Relaxed crystal structures

GaAlP2 (I-42d), relaxed in PBE:
{"group": "I-42d", "cell": {"a": 5.506, "c": 11.02}, "sites": [["Al", "4a", 0, 0, 0], ["Ga", "4b", 0, 0, 0.5], ["P", "8d", 0.249, 0.25, 0.125]]}

LaYP2 (R-3m), relaxed in r2SCAN:
{"group": "R-3m", "cell": {"a": 4.155, "c": 20.355}, "sites": [["Y", "3a", 0, 0, 0], ["La", "3b", 0, 0, 0.5], ["P", "6c", 0, 0, 0.2545]]}

GeSiP2 (R3m), relaxed in r2SCAN:
{"group": "R3m", "cell": {"a": 3.57, "c": 24.128}, "sites": [["Si", "3a", 0, 0, 0], ["Ge", "3a", 0, 0, 0.0999], ["P", "3a", 0, 0, 0.8111], ["P", "3a", 0, 0, 0.6263]]}

GeSiP2 (R3m), relaxed in r2SCAN:
{"group": "R3m", "cell": {"a": 3.582, "c": 23.767}, "sites": [["Si", "3a", 0, 0, 0], ["Ge", "3a", 0, 0, 0.1005], ["P", "3a", 0, 0, 0.812], ["P", "3a", 0, 0, 0.2928]]}

SnSiP2 (R3m), relaxed in r2SCAN:
{"group": "R3m", "cell": {"a": 3.713, "c": 24.522}, "sites": [["Sn", "3a", 0, 0, 0], ["Si", "3a", 0, 0, 0.1067], ["P", "3a", 0, 0, 0.8114], ["P", "3a", 0, 0, 0.616]]}
